Relaxed surfaces of SrSiF6 (Fm-3m)

Miller indices refer to the conventional cell with roughly a = 8.2 Å. A slab's termination, or an adsorbate's site, needn't be the most stable one. Unless it was free, the lattice is the bulk crystal's, which may come from another functional.

A (100) slab (18 F, 3 Si and 3 Sr atoms), relaxed in r2SCAN+rVV10:
24
Lattice="5.7794 0 0 0 5.7794 0 0 0 26.956" pbc="T T F"
F 0 0 7.737
Si 0 0 9.366
F 1.209 1.209 9.418
F 4.571 1.209 9.418
Sr 2.89 2.89 9.447
F 1.209 4.571 9.418
F 4.571 4.571 9.418
F 0 0 11.074
F 2.89 2.89 11.787
Sr 0 0 13.478
F 1.697 1.697 13.478
F 4.083 1.697 13.478
Si 2.89 2.89 13.478
F 1.697 4.083 13.478
F 4.083 4.083 13.478
F 2.89 2.89 15.169
F 0 0 15.882
F 1.209 1.209 17.538
F 4.571 1.209 17.538
Sr 2.89 2.89 17.509
F 1.209 4.571 17.538
F 4.571 4.571 17.538
Si 0 0 17.59
F 0 0 19.219

A (100) slab (30 F, 5 Si and 5 Sr atoms), relaxed in r2SCAN+rVV10 with the first 10 atoms held:
40
Lattice="5.7794 0 0 0 5.7794 0 0 0 35.1294" pbc="T T F"
F 2.89 2.89 15.169
F 0 0 15.873
Si 0 0 17.565
F 1.196 1.196 17.565
F 4.583 1.196 17.565
Sr 2.89 2.89 17.565
F 1.196 4.583 17.565
F 4.583 4.583 17.565
F 0 0 19.256
F 2.89 2.89 19.96
F 0 0 7.72
Si 0 0 9.348
F 1.208 1.208 9.403
F 4.571 1.208 9.403
F 1.208 4.571 9.403
F 4.571 4.571 9.403
Sr 2.89 2.89 9.45
F 0 0 11.058
F 2.89 2.89 11.791
Sr 0 0 13.455
F 1.695 1.695 13.479
F 4.084 1.695 13.479
Si 2.89 2.89 13.486
F 1.695 4.084 13.479
F 4.084 4.084 13.479
Si 2.89 2.89 21.643
Sr 0 0 21.674
F 1.695 1.695 21.651
F 4.084 1.695 21.651
F 1.695 4.084 21.651
F 4.084 4.084 21.651
F 2.89 2.89 23.339
F 0 0 24.071
F 1.208 1.208 25.727
F 4.571 1.208 25.727
Sr 2.89 2.89 25.679
F 1.208 4.571 25.727
F 4.571 4.571 25.727
Si 0 0 25.781
F 0 0 27.409
